Relaxed point defects in CdTiO3 (R-3)

Each is one defect in a periodic cell, named by the atoms that it adds and removes. Nearby atoms may have rearranged, and its site needn't be the most stable one. Unless it was free, the lattice is the bulk crystal's, which may come from another functional.

One O vacancy (Cd16O47Ti16, charge +2), loosely relaxed in r2SCAN:
79
Lattice="-5.247 -9.0881 0 -10.494 0 0 -5.247 -3.0294 -9.9121" pbc="T T T"
Ti -15.725 -9.086 -9.693
Ti -7.843 -4.539 -9.704
Ti -10.483 -9.12 -9.641
Ti -13.105 -4.564 -9.623
O -9.808 -7.534 -8.871
O -14.642 -10.368 -8.816
O -9.414 -10.398 -8.761
O -17.368 -9.384 -8.797
O -12.135 -9.356 -8.792
O -15.14 -7.517 -8.824
O -12.012 -5.86 -8.751
O -6.794 -5.849 -8.837
O -14.774 -4.814 -8.796
O -9.509 -4.829 -8.842
O -7.271 -2.987 -8.81
O -12.49 -3.009 -8.723
Cd -10.437 -3.01 -8.01
Cd -13.132 -7.585 -7.888
Cd -7.803 -7.597 -7.91
Cd -5.254 -3.024 -7.904
Cd -10.423 -6.151 -7.118
Cd -13.16 -10.627 -6.996
Cd -15.74 -6.016 -7.001
Cd -18.347 -10.622 -6.94
O -16.288 -10.67 -6.057
O -14.051 -8.799 -6.058
O -8.839 -8.827 -6.058
O -16.786 -7.758 -6.079
O -8.508 -6.143 -6.082
O -6.285 -4.254 -6.079
O -9.088 -3.324 -6.127
O -11.171 -10.612 -6.033
O -11.532 -7.695 -6.028
O -13.709 -6.061 -6.047
O -14.244 -3.237 -6.045
Ti -15.732 -9.024 -5.224
Ti -10.496 -9.032 -5.18
Ti -7.906 -4.612 -5.2
Ti -13.439 -4.554 -4.981
Ti -5.395 -2.921 -4.762
Ti -13.12 -7.554 -4.701
Ti -7.882 -7.609 -4.719
Ti -10.343 -2.882 -4.681
O -12.104 -3.359 -4.243
O -6.814 -8.915 -3.883
O -14.801 -7.82 -3.872
O -7.281 -6.001 -3.899
O -9.449 -4.343 -3.873
O -6.991 -3.244 -3.878
O -4.65 -1.45 -3.86
O -12.056 -8.832 -3.84
O -9.53 -7.832 -3.848
O -12.584 -5.963 -3.784
O -4.334 -4.336 -3.813
O -9.822 -1.407 -3.795
Cd -2.6 -1.584 -2.975
Cd -10.515 -6.059 -2.94
Cd -5.31 -6.11 -2.869
Cd -7.803 -1.457 -2.839
Cd -15.722 -9.095 -1.992
Cd -10.452 -9.081 -2.011
Cd -7.889 -4.534 -2.036
Cd -13.119 -4.613 -1.892
O -3.576 -2.78 -1.177
O -11.554 -1.76 -1.164
O -8.441 -9.147 -1.114
O -11.453 -7.324 -1.096
O -6.187 -7.329 -1.087
O -14.181 -6.333 -1.093
O -8.918 -6.278 -1.126
O -11.073 -4.604 -1.129
O -5.868 -4.613 -1.103
O -8.803 -2.768 -1.075
O -6.283 -1.712 -1.071
O -13.711 -9.17 -1.029
Ti -7.861 -7.57 -0.255
Ti -5.224 -3.052 -0.293
Ti -13.098 -7.588 -0.203
Ti -10.472 -3.034 -0.247

One O vacancy (Cd16O47Ti16, charge +1, atomic moments summing to 0.6 μB), loosely relaxed in r2SCAN:
79
Lattice="-5.247 -9.0881 0 -10.494 0 0 -5.247 -3.0294 -9.9121" pbc="T T T"
Ti -15.739 -9.108 -9.666
Ti -7.85 -4.555 -9.712
Ti -13.121 -4.545 -9.655
Ti -10.504 -9.087 -9.636
O -9.504 -4.827 -8.862
O -14.692 -10.43 -8.819
O -9.435 -10.384 -8.77
O -12.168 -9.367 -8.799
O -17.402 -9.337 -8.799
O -15.116 -7.532 -8.831
O -9.918 -7.508 -8.799
O -6.799 -5.872 -8.846
O -12.052 -5.843 -8.799
O -14.788 -4.814 -8.816
O -12.514 -2.982 -8.768
O -7.26 -2.997 -8.824
Cd -13.099 -7.568 -7.889
Cd -7.911 -7.552 -7.892
Cd -10.478 -3.076 -7.901
Cd -5.246 -3.029 -7.902
Cd -18.336 -10.605 -6.967
Cd -13.14 -10.608 -7.018
Cd -15.739 -6.053 -7.024
Cd -10.597 -5.879 -6.918
O -14.063 -8.811 -6.063
O -8.825 -8.833 -6.056
O -16.794 -7.772 -6.08
O -13.715 -6.092 -6.061
O -8.509 -6.125 -6.072
O -6.232 -4.277 -6.077
O -14.189 -3.239 -6.066
O -8.957 -3.248 -6.06
O -16.298 -10.674 -6.049
O -11.139 -10.636 -6.042
O -11.537 -7.738 -6.048
Ti -15.739 -9.037 -5.22
Ti -10.488 -9.04 -5.2
Ti -7.862 -4.605 -5.202
Ti -13.345 -4.56 -5.046
Ti -5.337 -2.943 -4.757
Ti -13.113 -7.58 -4.714
Ti -7.879 -7.599 -4.72
Ti -10.346 -2.923 -4.692
O -12.1 -3.352 -4.145
O -6.815 -8.909 -3.876
O -14.795 -7.829 -3.872
O -9.533 -7.829 -3.854
O -7.261 -6.01 -3.881
O -9.421 -4.345 -3.86
O -6.922 -3.27 -3.856
O -4.63 -1.455 -3.865
O -12.048 -8.857 -3.845
O -12.558 -5.993 -3.812
O -4.256 -4.35 -3.847
O -9.835 -1.429 -3.801
Cd -2.592 -1.593 -2.975
Cd -10.505 -6.053 -2.938
Cd -5.279 -6.093 -2.876
Cd -7.81 -1.485 -2.865
Cd -15.742 -9.092 -2.004
Cd -10.457 -9.081 -2.015
Cd -7.879 -4.552 -2.021
Cd -13.111 -4.6 -1.935
O -3.582 -2.794 -1.164
O -11.552 -1.77 -1.168
O -8.438 -9.16 -1.132
O -13.725 -9.146 -1.071
O -11.467 -7.32 -1.093
O -6.204 -7.322 -1.094
O -14.194 -6.294 -1.082
O -8.928 -6.289 -1.115
O -11.076 -4.617 -1.128
O -5.859 -4.609 -1.1
O -8.816 -2.768 -1.103
O -6.288 -1.705 -1.086
Ti -7.87 -7.59 -0.256
Ti -10.476 -3.049 -0.257
Ti -13.115 -7.577 -0.212
Ti -5.236 -3.037 -0.248

One Cd vacancy (Cd15O48Ti16, charge -2), relaxed in r2SCAN:
79
Lattice="-5.247 -9.0881 0 -10.494 0 0 -5.247 -3.0294 -9.9121" pbc="T T T"
Ti -15.745 -9.088 -9.681
Ti -10.481 -9.121 -9.657
Ti -13.151 -4.549 -9.656
Ti -7.86 -4.516 -9.659
O -7.329 -2.966 -8.851
O -14.688 -10.392 -8.822
O -9.4 -10.35 -8.848
O -17.396 -9.356 -8.818
O -12.161 -9.337 -8.818
O -15.144 -7.526 -8.821
O -9.868 -7.52 -8.815
O -12.073 -5.874 -8.81
O -6.829 -5.864 -8.822
O -14.758 -4.871 -8.847
O -9.544 -4.788 -8.809
O -12.499 -2.98 -8.823
Cd -13.148 -7.593 -7.866
Cd -7.844 -7.592 -7.869
Cd -10.499 -2.996 -7.867
Cd -18.547 -10.702 -7.054
Cd -12.945 -10.713 -7.053
Cd -15.741 -5.86 -7.051
Cd -10.496 -6.06 -7.01
O -16.437 -10.652 -6.071
O -14.046 -8.907 -6.076
O -8.816 -8.832 -6.056
O -16.75 -7.712 -6.074
O -8.936 -3.217 -6.052
O -11.084 -10.633 -5.969
O -11.541 -7.776 -6.049
O -13.741 -6.13 -6.048
O -8.488 -6.106 -6.048
O -11.46 -4.295 -6.049
O -6.246 -4.277 -5.974
O -14.161 -3.266 -5.969
Ti -15.74 -9.091 -5.27
Ti -10.478 -9.087 -5.168
Ti -13.127 -4.563 -5.165
Ti -7.883 -4.53 -5.166
Ti -5.249 -3.03 -4.76
Ti -13.12 -7.591 -4.726
Ti -7.86 -7.569 -4.731
Ti -10.511 -3.024 -4.728
O -6.805 -8.878 -3.883
O -14.782 -7.85 -3.882
O -9.9 -1.452 -3.887
O -12.058 -8.869 -3.831
O -9.511 -7.825 -3.843
O -12.512 -6.034 -3.844
O -7.283 -6.009 -3.836
O -4.193 -4.351 -3.82
O -9.461 -4.325 -3.84
O -12.144 -3.307 -3.827
O -6.915 -3.288 -3.817
O -4.634 -1.457 -3.823
Cd -10.494 -6.061 -2.912
Cd -5.252 -6.066 -2.938
Cd -7.877 -1.513 -2.938
Cd -2.619 -1.514 -2.939
Cd -15.745 -9.088 -2.045
Cd -10.506 -9.099 -2.013
Cd -13.122 -4.535 -2.013
Cd -7.86 -4.548 -2.013
O -8.466 -9.142 -1.154
O -14.182 -6.279 -1.157
O -8.843 -2.757 -1.156
O -13.73 -9.147 -1.115
O -11.465 -7.313 -1.112
O -6.209 -7.313 -1.118
O -8.927 -6.269 -1.109
O -11.1 -4.598 -1.105
O -5.844 -4.599 -1.099
O -3.596 -2.76 -1.106
O -11.553 -1.719 -1.118
O -6.309 -1.733 -1.101
Ti -13.147 -7.574 -0.241
Ti -7.861 -7.599 -0.239
Ti -10.482 -3.006 -0.24
Ti -5.246 -3.032 -0.242

One Ti vacancy (Cd16O48Ti15, charge -4), loosely relaxed in r2SCAN:
79
Lattice="-5.247 -9.0881 0 -10.494 0 0 -5.247 -3.0294 -9.9121" pbc="T T T"
Ti -10.487 -9.102 -9.683
Ti -13.128 -4.548 -9.68
Ti -7.865 -4.534 -9.683
Ti -15.741 -9.092 -9.642
O -12.171 -9.326 -8.867
O -6.827 -5.883 -8.867
O -12.477 -2.975 -8.866
O -14.706 -10.43 -8.805
O -9.444 -10.429 -8.841
O -17.416 -9.316 -8.804
O -15.095 -7.527 -8.808
O -9.895 -7.535 -8.8
O -12.064 -5.839 -8.793
O -14.799 -4.786 -8.836
O -9.511 -4.811 -8.792
O -7.231 -2.967 -8.845
Cd -13.062 -7.572 -7.822
Cd -7.898 -7.53 -7.818
Cd -10.515 -3.079 -7.82
Cd -5.244 -3.032 -7.644
Cd -13.185 -10.608 -6.977
Cd -18.331 -10.544 -6.977
Cd -15.7 -6.12 -6.977
Cd -10.494 -6.062 -6.853
O -11.171 -10.487 -6.282
O -6.326 -4.437 -6.285
O -13.987 -3.26 -6.275
O -16.312 -10.644 -6.086
O -14.111 -8.806 -6.093
O -16.798 -7.819 -6.09
O -8.845 -8.846 -6.046
O -11.583 -7.746 -6.026
O -8.493 -6.162 -6.018
O -13.727 -6.094 -6.041
O -11.404 -4.274 -6.022
O -8.903 -3.24 -6.044
Ti -10.517 -9.275 -5.155
Ti -15.737 -9.09 -5.185
Ti -7.697 -4.476 -5.15
Ti -13.259 -4.432 -5.149
Ti -7.937 -7.569 -4.725
Ti -13.077 -7.523 -4.726
Ti -10.467 -3.093 -4.724
O -12.115 -8.894 -3.862
O -6.828 -8.918 -3.869
O -14.796 -7.807 -3.869
O -7.219 -6.052 -3.866
O -12.132 -3.235 -3.857
O -9.848 -1.458 -3.873
O -9.516 -7.749 -3.823
O -12.44 -6.059 -3.831
O -9.521 -4.375 -3.825
O -3.994 -4.387 -3.777
O -7.051 -3.433 -3.78
O -4.694 -1.27 -3.783
Cd -5.223 -5.948 -3.018
Cd -7.78 -1.587 -3.017
Cd -2.728 -1.555 -3.02
Cd -10.494 -6.062 -2.89
Cd -15.739 -9.092 -2.114
Cd -7.872 -4.57 -2.05
Cd -10.514 -9.077 -2.048
Cd -13.091 -4.533 -2.047
O -13.731 -9.144 -1.124
O -8.478 -9.141 -1.099
O -11.448 -7.322 -1.074
O -6.204 -7.322 -1.131
O -14.166 -6.266 -1.102
O -8.921 -6.257 -1.073
O -11.107 -4.602 -1.069
O -5.843 -4.599 -1.078
O -8.831 -2.772 -1.099
O -3.593 -2.76 -1.082
O -11.542 -1.717 -1.128
O -6.306 -1.731 -1.077
Ti -13.141 -7.593 -0.244
Ti -7.839 -7.588 -0.248
Ti -10.494 -2.999 -0.244
Ti -5.245 -3.033 -0.22

One Ti vacancy (Cd16O48Ti15, charge -3, atomic moments summing to 0.9 μB), loosely relaxed in r2SCAN:
79
Lattice="-5.247 -9.0881 0 -10.494 0 0 -5.247 -3.0294 -9.9121" pbc="T T T"
Ti -15.741 -9.102 -9.652
Ti -10.487 -9.106 -9.686
Ti -13.13 -4.548 -9.667
Ti -7.857 -4.54 -9.683
O -12.172 -9.331 -8.868
O -12.48 -2.974 -8.86
O -14.707 -10.439 -8.811
O -9.446 -10.424 -8.835
O -17.412 -9.326 -8.805
O -15.094 -7.536 -8.816
O -9.898 -7.535 -8.808
O -6.817 -5.887 -8.847
O -12.065 -5.844 -8.794
O -14.8 -4.79 -8.828
O -9.508 -4.818 -8.795
O -7.22 -2.977 -8.84
Cd -13.07 -7.581 -7.831
Cd -7.899 -7.551 -7.84
Cd -10.519 -3.085 -7.839
Cd -5.23 -3.028 -7.653
Cd -13.184 -10.602 -6.99
Cd -18.324 -10.537 -6.977
Cd -15.687 -6.125 -6.986
Cd -10.531 -6.075 -6.907
O -11.174 -10.503 -6.265
O -13.968 -3.258 -6.267
O -6.309 -4.427 -6.233
O -16.303 -10.653 -6.069
O -14.11 -8.802 -6.097
O -16.805 -7.809 -6.084
O -8.902 -3.258 -6.08
O -8.844 -8.845 -6.032
O -11.582 -7.754 -6.023
O -8.519 -6.172 -6.043
O -13.72 -6.089 -6.039
O -11.371 -4.286 -5.99
Ti -7.772 -4.57 -5.265
Ti -10.53 -9.272 -5.159
Ti -15.724 -9.069 -5.183
Ti -13.253 -4.436 -5.141
Ti -7.926 -7.596 -4.706
Ti -13.07 -7.51 -4.722
Ti -10.469 -3.046 -4.746
O -12.115 -8.884 -3.862
O -6.836 -8.925 -3.862
O -14.795 -7.806 -3.87
O -7.235 -6.029 -3.886
O -9.844 -1.437 -3.875
O -9.515 -7.748 -3.812
O -12.421 -6.048 -3.823
O -4.005 -4.383 -3.783
O -9.385 -4.292 -3.794
O -7.126 -3.384 -3.795
O -12.098 -3.243 -3.844
O -4.725 -1.289 -3.77
Cd -5.225 -5.961 -3.019
Cd -2.748 -1.574 -3.02
Cd -10.462 -6.015 -2.915
Cd -7.826 -1.509 -2.945
Cd -15.762 -9.09 -2.094
Cd -10.506 -9.06 -2.041
Cd -7.864 -4.588 -1.993
Cd -13.093 -4.548 -2.042
O -8.471 -9.154 -1.096
O -13.747 -9.145 -1.11
O -11.458 -7.312 -1.083
O -6.213 -7.311 -1.139
O -14.173 -6.27 -1.103
O -8.928 -6.28 -1.082
O -11.095 -4.605 -1.083
O -5.843 -4.594 -1.094
O -8.823 -2.775 -1.096
O -3.586 -2.771 -1.083
O -11.544 -1.729 -1.124
O -6.307 -1.724 -1.078
Ti -13.141 -7.589 -0.243
Ti -7.841 -7.599 -0.243
Ti -10.494 -3.009 -0.24
Ti -5.24 -3.028 -0.229

One interstitial O atom (Cd16O49Ti16, charge -1, atomic moments summing to 0.9 μB), loosely relaxed in r2SCAN:
81
Lattice="-5.247 -9.0881 0 -10.494 0 0 -5.247 -3.0294 -9.9121" pbc="T T T"
Ti -15.747 -9.096 -9.682
Ti -10.528 -9.083 -9.625
Ti -7.882 -4.562 -9.649
Ti -13.126 -4.517 -9.611
O -9.872 -7.495 -8.888
O -12.072 -5.862 -8.856
O -9.569 -4.801 -8.895
O -14.7 -10.406 -8.808
O -9.45 -10.387 -8.766
O -17.402 -9.344 -8.808
O -15.136 -7.529 -8.818
O -6.799 -5.846 -8.778
O -14.808 -4.798 -8.766
O -7.266 -2.998 -8.787
O -12.167 -9.418 -8.738
O -12.558 -2.939 -8.749
Cd -13.108 -7.584 -7.933
Cd -7.877 -7.563 -7.925
Cd -10.503 -3.044 -7.916
Cd -5.252 -3.018 -7.788
Cd -10.486 -6.071 -7.088
Cd -15.728 -6.044 -6.96
Cd -18.37 -10.592 -6.946
Cd -13.107 -10.614 -6.95
O -16.342 -10.646 -6.059
O -14.076 -8.832 -6.069
O -8.819 -8.761 -6.135
O -16.78 -7.77 -6.069
O -11.535 -7.791 -6.11
O -13.67 -6.149 -6.133
O -8.472 -6.09 -6.089
O -11.422 -4.289 -6.112
O -8.937 -3.242 -6.096
O -11.112 -10.683 -5.986
O -6.17 -4.288 -5.981
O -14.16 -3.223 -6.02
Ti -13.106 -4.57 -5.27
Ti -15.73 -9.079 -5.196
Ti -10.459 -9.094 -5.249
Ti -7.856 -4.527 -5.228
Ti -13.089 -7.592 -4.753
Ti -7.863 -7.55 -4.75
Ti -10.494 -3.037 -4.748
Ti -5.205 -3.03 -4.49
O -4.133 -4.554 -3.991
O -4.398 -1.356 -4.016
O -12.019 -8.892 -3.876
O -6.8 -8.846 -3.86
O -14.746 -7.835 -3.857
O -9.514 -7.809 -3.887
O -12.456 -6.036 -3.91
O -7.268 -5.982 -3.87
O -9.453 -4.347 -3.876
O -12.146 -3.322 -3.887
O -7.036 -3.203 -3.897
O -9.902 -1.464 -3.856
Cd -10.484 -6.071 -2.937
Cd -5.288 -6.075 -2.874
Cd -2.523 -1.529 -2.896
Cd -7.897 -1.443 -2.866
O -5.24 -3.043 -2.479
Cd -10.452 -9.07 -2.088
Cd -13.089 -4.616 -2.101
Cd -7.969 -4.529 -2.068
Cd -15.748 -9.075 -2.028
O -8.47 -9.165 -1.094
O -13.775 -9.109 -1.057
O -11.487 -7.31 -1.109
O -6.225 -7.339 -1.076
O -14.215 -6.253 -1.088
O -8.938 -6.302 -1.105
O -11.083 -4.594 -1.109
O -3.452 -2.858 -1.064
O -8.84 -2.735 -1.079
O -11.532 -1.711 -1.088
O -6.358 -1.512 -0.983
O -6.103 -4.704 -0.937
Ti -5.286 -3.031 -0.471
Ti -13.143 -7.554 -0.212
Ti -7.876 -7.599 -0.213
Ti -10.49 -3.021 -0.217

One interstitial Ti atom (Cd16O48Ti17, charge +4), loosely relaxed in r2SCAN:
81
Lattice="-5.247 -9.0881 0 -10.494 0 0 -5.247 -3.0294 -9.9121" pbc="T T T"
Ti -10.488 -9.159 -9.718
Ti -15.741 -9.089 -9.662
Ti -10.493 -6.058 -9.728
Ti -13.178 -4.513 -9.722
Ti -7.808 -4.504 -9.721
O -12.154 -9.336 -8.853
O -6.822 -5.862 -8.856
O -12.494 -2.981 -8.861
O -14.676 -10.404 -8.822
O -9.438 -10.382 -8.819
O -17.411 -9.354 -8.821
O -15.131 -7.511 -8.822
O -9.882 -7.547 -8.791
O -12.084 -5.842 -8.786
O -14.758 -4.813 -8.815
O -9.505 -4.789 -8.79
O -7.274 -2.983 -8.82
Cd -5.244 -3.032 -8.072
Cd -13.131 -7.601 -7.86
Cd -7.838 -7.573 -7.861
Cd -10.508 -3.003 -7.861
Cd -18.348 -10.577 -7.016
Cd -13.149 -10.604 -7.015
Cd -15.725 -6.084 -7.014
Cd -10.497 -6.054 -6.799
O -16.349 -10.665 -6.053
O -11.102 -10.629 -6.089
O -14.068 -8.823 -6.057
O -16.802 -7.772 -6.054
O -11.547 -7.794 -6.057
O -8.464 -6.104 -6.058
O -11.477 -4.273 -6.058
O -6.234 -4.295 -6.087
O -14.151 -3.246 -6.088
O -8.831 -8.84 -6.024
O -13.738 -6.108 -6.015
O -8.918 -3.228 -6.022
Ti -15.736 -9.088 -5.215
Ti -10.496 -9.018 -5.157
Ti -13.06 -4.576 -5.151
Ti -7.93 -4.583 -5.157
Ti -5.249 -3.025 -5.139
Ti -13.141 -7.592 -4.702
Ti -7.842 -7.587 -4.706
Ti -10.499 -3.001 -4.706
O -9.413 -4.329 -3.85
O -12.038 -8.874 -3.838
O -6.777 -8.837 -3.838
O -14.755 -7.891 -3.834
O -9.534 -7.864 -3.849
O -12.528 -5.989 -3.849
O -7.284 -5.989 -3.843
O -12.157 -3.316 -3.835
O -9.945 -1.453 -3.841
O -4.28 -4.23 -3.735
O -6.76 -3.263 -3.731
O -4.687 -1.599 -3.738
Cd -5.248 -6.151 -2.995
Cd -10.491 -6.06 -2.954
Cd -7.949 -1.469 -2.993
Cd -2.541 -1.471 -2.994
Ti -5.244 -3.034 -2.485
Cd -15.74 -9.087 -2.011
Cd -10.491 -8.997 -1.972
Cd -13.035 -4.594 -1.97
Cd -7.95 -4.588 -1.974
O -5.801 -4.455 -1.234
O -3.733 -2.797 -1.237
O -6.203 -1.837 -1.234
O -13.703 -9.162 -1.113
O -8.455 -9.157 -1.123
O -11.476 -7.258 -1.13
O -6.203 -7.282 -1.116
O -14.194 -6.276 -1.126
O -8.961 -6.31 -1.126
O -11.038 -4.607 -1.124
O -8.826 -2.744 -1.126
O -11.572 -1.729 -1.113
Ti -13.089 -7.556 -0.261
Ti -7.894 -7.56 -0.259
Ti -10.487 -3.06 -0.258

One interstitial Ti atom (Cd16O48Ti17, charge +3, atomic moments summing to 0.9 μB), loosely relaxed in r2SCAN:
81
Lattice="-5.247 -9.0881 0 -10.494 0 0 -5.247 -3.0294 -9.9121" pbc="T T T"
Ti -10.49 -6.059 -9.836
Ti -15.741 -9.089 -9.656
Ti -10.489 -9.144 -9.711
Ti -13.163 -4.517 -9.712
Ti -7.819 -4.512 -9.711
O -12.495 -2.976 -8.85
O -14.679 -10.405 -8.816
O -9.442 -10.385 -8.816
O -17.409 -9.35 -8.813
O -12.156 -9.339 -8.846
O -15.128 -7.512 -8.817
O -9.891 -7.543 -8.799
O -6.817 -5.862 -8.848
O -12.076 -5.835 -8.796
O -14.759 -4.806 -8.813
O -9.502 -4.8 -8.796
O -7.267 -2.985 -8.817
Cd -5.242 -3.03 -8.006
Cd -13.124 -7.589 -7.867
Cd -7.851 -7.572 -7.867
Cd -10.501 -3.016 -7.867
Cd -18.355 -10.588 -7.009
Cd -13.134 -10.605 -7.009
Cd -15.731 -6.074 -7.009
Cd -10.496 -6.058 -6.869
O -16.351 -10.665 -6.059
O -11.095 -10.633 -6.078
O -14.07 -8.827 -6.064
O -16.8 -7.772 -6.061
O -11.543 -7.792 -6.061
O -8.471 -6.103 -6.06
O -11.474 -4.282 -6.063
O -6.236 -4.289 -6.081
O -14.156 -3.253 -6.08
O -8.83 -8.838 -6.03
O -13.737 -6.113 -6.026
O -8.921 -3.227 -6.029
Ti -15.737 -9.089 -5.22
Ti -10.496 -9.032 -5.164
Ti -13.071 -4.571 -5.163
Ti -7.918 -4.575 -5.166
Ti -5.249 -3.029 -5.039
Ti -13.133 -7.588 -4.712
Ti -7.852 -7.583 -4.714
Ti -10.5 -3.012 -4.715
O -9.533 -7.852 -3.851
O -12.522 -5.998 -3.854
O -9.424 -4.333 -3.853
O -12.041 -8.874 -3.843
O -6.78 -8.837 -3.845
O -14.754 -7.889 -3.842
O -7.282 -5.992 -3.85
O -12.157 -3.316 -3.843
O -9.944 -1.456 -3.848
O -4.252 -4.267 -3.74
O -6.812 -3.272 -3.738
O -4.67 -1.551 -3.743
Cd -5.253 -6.157 -2.98
Cd -10.493 -6.059 -2.954
Cd -7.952 -1.459 -2.979
Cd -2.533 -1.474 -2.98
Ti -5.246 -3.03 -2.481
Cd -15.739 -9.088 -2.011
Cd -10.484 -8.99 -1.984
Cd -13.033 -4.6 -1.984
Cd -7.959 -4.586 -1.985
O -5.821 -4.507 -1.223
O -3.679 -2.787 -1.227
O -6.238 -1.791 -1.226
O -13.711 -9.15 -1.109
O -8.455 -9.155 -1.115
O -11.477 -7.259 -1.123
O -6.205 -7.295 -1.113
O -14.191 -6.274 -1.12
O -8.958 -6.31 -1.12
O -11.041 -4.604 -1.117
O -8.827 -2.744 -1.12
O -11.56 -1.726 -1.111
Ti -13.098 -7.559 -0.252
Ti -7.886 -7.564 -0.25
Ti -10.485 -3.049 -0.25

O in place of one Cd atom (Cd15O49Ti16, charge +2), loosely relaxed in r2SCAN:
80
Lattice="-5.247 -9.0881 0 -10.494 0 0 -5.247 -3.0294 -9.9121" pbc="T T T"
Ti -10.636 -8.958 -9.822
Ti -12.929 -4.549 -9.807
Ti -7.835 -4.47 -9.677
Ti -15.733 -9.099 -9.624
O -9.594 -10.972 -8.812
O -14.698 -10.379 -8.791
O -17.456 -9.409 -8.81
O -12.166 -9.332 -8.835
O -15.198 -7.467 -8.798
O -9.87 -7.542 -8.811
O -12.081 -5.827 -8.769
O -6.767 -5.817 -8.8
O -9.517 -4.804 -8.798
O -14.898 -4.125 -8.81
O -12.433 -2.971 -8.844
O -7.319 -2.932 -8.835
O -4.914 -2.996 -8.324
Cd -13.157 -7.588 -7.861
Cd -7.835 -7.567 -7.866
Cd -10.444 -3.025 -7.8
Cd -12.982 -10.684 -7.004
Cd -15.78 -5.939 -6.956
Cd -18.376 -10.658 -6.944
Cd -10.494 -6.06 -6.922
O -14.049 -8.887 -6.06
O -8.819 -8.84 -6.113
O -16.762 -7.751 -6.063
O -11.556 -7.787 -6.079
O -13.748 -6.106 -6.093
O -8.465 -6.107 -6.063
O -16.371 -10.664 -6.037
O -11.097 -10.647 -5.972
O -11.453 -4.284 -6.03
O -6.238 -4.281 -5.967
O -14.15 -3.232 -5.983
O -8.931 -3.218 -6.019
Ti -15.726 -9.083 -5.215
Ti -10.469 -9.087 -5.216
Ti -13.121 -4.561 -5.177
Ti -7.888 -4.537 -5.16
Ti -5.246 -3.032 -4.771
Ti -13.109 -7.593 -4.741
Ti -7.853 -7.574 -4.729
Ti -10.52 -3.028 -4.679
O -6.803 -8.872 -3.862
O -12.031 -8.844 -3.852
O -14.765 -7.849 -3.856
O -9.517 -7.838 -3.883
O -12.53 -6.028 -3.848
O -7.336 -6.011 -3.816
O -4.209 -4.377 -3.829
O -9.45 -4.31 -3.792
O -12.158 -3.321 -3.811
O -6.905 -3.297 -3.787
O -9.908 -1.457 -3.825
O -4.609 -1.458 -3.848
Cd -7.856 -1.489 -3.06
Cd -10.488 -6.073 -2.98
Cd -5.311 -6.09 -3.043
Cd -2.603 -1.526 -2.954
Cd -10.459 -9.115 -2.107
Cd -13.241 -4.639 -2.056
Cd -15.703 -9.083 -2.033
Cd -7.934 -4.455 -2.011
O -13.614 -9.17 -1.202
O -8.492 -9.14 -1.107
O -11.388 -7.323 -1.132
O -6.234 -7.305 -1.134
O -8.96 -6.204 -1.06
O -11.212 -4.634 -1.133
O -5.904 -4.591 -1.083
O -3.575 -2.803 -1.085
O -11.573 -1.687 -1.096
O -6.249 -1.739 -1.089
O -14.204 -6.356 -0.878
O -8.902 -2.741 -0.817
Ti -12.966 -7.647 -0.296
Ti -7.9 -7.559 -0.26
Ti -10.666 -3.151 -0.283
Ti -5.128 -3.019 -0.138

O in place of one Cd atom (Cd15O49Ti16, charge -2), loosely relaxed in r2SCAN:
80
Lattice="-5.247 -9.0881 0 -10.494 0 0 -5.247 -3.0294 -9.9121" pbc="T T T"
Ti -15.768 -9.1 -9.667
Ti -10.573 -9.12 -9.707
Ti -13.157 -4.56 -9.659
Ti -7.858 -4.542 -9.652
O -9.994 -11.011 -9.323
O -7.373 -2.974 -8.865
O -14.713 -10.417 -8.826
O -17.381 -9.361 -8.771
O -12.202 -9.344 -8.833
O -15.149 -7.542 -8.812
O -9.9 -7.515 -8.803
O -12.079 -5.871 -8.782
O -6.838 -5.877 -8.8
O -14.758 -4.906 -8.843
O -9.552 -4.806 -8.793
O -12.571 -2.977 -8.764
O -9.254 -10.06 -8.514
Cd -13.156 -7.59 -7.857
Cd -7.87 -7.6 -7.854
Cd -10.504 -3.022 -7.87
Cd -12.947 -10.736 -7.062
Cd -10.504 -6.068 -6.989
Cd -15.74 -5.868 -7.041
Cd -18.395 -10.735 -6.85
O -14.025 -8.912 -6.055
O -16.353 -10.661 -6.046
O -11.098 -10.646 -5.95
O -8.796 -8.846 -6.019
O -11.532 -7.789 -6.035
O -16.732 -7.727 -6.048
O -13.738 -6.145 -6.03
O -8.489 -6.128 -6.042
O -11.466 -4.291 -6.043
O -6.249 -4.291 -5.964
O -14.177 -3.298 -5.953
O -8.932 -3.232 -6.036
Ti -15.71 -9.074 -5.224
Ti -10.47 -9.106 -5.154
Ti -7.886 -4.556 -5.163
Ti -13.119 -4.579 -5.148
Ti -13.101 -7.609 -4.721
Ti -7.86 -7.592 -4.7
Ti -10.491 -3.03 -4.695
Ti -5.257 -3.046 -4.743
O -6.795 -8.896 -3.865
O -14.763 -7.87 -3.854
O -12.043 -8.881 -3.826
O -9.513 -7.839 -3.822
O -12.516 -6.041 -3.829
O -7.289 -6.016 -3.836
O -9.461 -4.351 -3.83
O -4.196 -4.367 -3.794
O -12.146 -3.309 -3.822
O -6.912 -3.312 -3.797
O -9.895 -1.467 -3.843
O -4.627 -1.476 -3.814
Cd -5.257 -6.083 -2.953
Cd -10.511 -6.082 -2.896
Cd -7.865 -1.539 -2.93
Cd -2.615 -1.523 -2.908
Cd -15.707 -9.078 -1.973
Cd -10.563 -9.112 -1.993
Cd -13.142 -4.568 -1.994
Cd -7.87 -4.583 -2.008
O -13.632 -9.209 -1.16
O -8.517 -9.173 -1.158
O -6.342 -7.278 -1.245
O -11.53 -7.338 -1.069
O -14.201 -6.294 -1.086
O -8.986 -6.285 -1.118
O -11.127 -4.613 -1.092
O -5.87 -4.639 -1.061
O -8.85 -2.798 -1.142
O -3.594 -2.789 -1.084
O -6.298 -1.775 -1.076
O -11.552 -1.717 -1.094
Ti -7.917 -7.629 -0.277
Ti -13.183 -7.595 -0.157
Ti -10.479 -3.031 -0.227
Ti -5.233 -3.047 -0.197
